Relaxed point defects in SiGe7O16 (Pmmm)

Each is one defect in a periodic cell, named by the atoms that it adds and removes. Nearby atoms may have rearranged, and its site needn't be the most stable one. Unless it was free, the lattice is the bulk crystal's, which may come from another functional.

One O vacancy (Ge28O63Si4), relaxed in HSE06:
95
Lattice="-6.193 -6.2041 5.6915 6.193 -6.2041 5.6915 -6.193 6.2041 5.6915" pbc="T T T"
O 0.022 -1.151 1.297
Ge -3.093 -3.106 2.849
O -1.19 -3.085 2.836
O 1.198 -3.081 2.83
O -1.881 0 2.824
O -3.092 -4.291 4.285
O 3.084 -4.314 4.264
Ge 0.009 -3.103 4.276
O -3.085 -1.881 4.264
O 0.006 -1.171 4.33
Ge -3.086 0 4.285
O -3.085 1.88 4.264
O -4.978 -3.078 5.69
Ge -3.083 -3.08 5.69
O -1.198 -3.099 5.69
O 1.22 -3.089 5.69
Ge 3.09 -3.096 5.69
O -4.346 0 5.691
O -1.836 0 5.69
O -4.978 3.078 5.69
Ge -3.083 3.079 5.69
Ge -3.12 -6.204 6.966
O -6.172 -5.054 6.988
O -6.212 -1.17 7.043
O -6.212 1.169 7.043
O 0.051 -7.389 7.063
Ge 3.033 -6.205 7.135
O 0.052 -5.02 7.063
O -3.093 -4.29 7.096
O 3.084 -4.314 7.116
Ge -6.19 -3.088 7.094
Ge 0.009 -3.103 7.105
O -3.085 -1.881 7.117
O 0.005 -1.171 7.051
Ge -3.086 0 7.096
O -3.085 1.88 7.117
Ge -6.19 3.087 7.094
Ge -6.171 -6.204 8.528
O -4.309 -6.204 8.501
O -1.913 -6.204 8.488
Ge -0.038 -6.205 8.531
Ge -9.286 -3.099 8.541
O -7.382 -3.12 8.528
O -4.994 -3.123 8.521
Ge -3.093 -3.106 8.531
O -1.189 -3.086 8.544
Ge -6.231 0 8.541
O -4.32 -0.001 8.507
O 1.873 -6.205 8.565
O 1.199 -3.081 8.551
O -8.106 0 8.583
O -1.881 0 8.556
Ge -3.097 -6.204 9.942
Ge -3.16 0 9.938
Ge 0.003 -9.292 9.979
O -3.091 -8.098 9.953
O -0.019 -7.374 10.029
O -6.187 -5.034 10.021
O -0.018 -5.035 10.029
O -3.091 -4.311 9.953
Ge -6.184 -3.102 9.967
Ge 0.003 -3.117 9.978
O -9.285 -1.915 9.976
O -3.109 -1.891 9.956
O -6.142 -1.185 10.009
O -6.141 1.184 10.009
O 0.02 -1.151 10.084
Ge -9.312 0 10.106
O -1.219 -9.321 11.382
Si -6.174 -6.205 11.382
O -4.34 -6.204 11.382
O -1.859 -6.204 11.382
Si -0.015 -6.204 11.382
O -7.391 -3.106 11.382
O -4.973 -3.116 11.382
Ge -3.103 -3.109 11.382
O -1.219 -3.089 11.382
O -7.874 0 11.382
Si -6.153 0 11.382
O -4.357 0 11.382
O -1.942 0 11.382
Si -0.265 0 11.382
O -6.187 -5.034 12.742
O -3.091 -8.098 12.811
Ge -3.097 -6.205 12.821
O -3.091 -4.311 12.811
Ge -6.184 -3.102 12.797
O -9.286 -1.915 12.788
O -3.109 -1.891 12.808
Ge -6.172 -6.205 14.236
Ge -9.286 -3.099 14.223
O -7.382 -3.12 14.236
O -4.994 -3.124 14.242
O -4.309 -6.205 14.263
O -6.172 -5.054 15.775
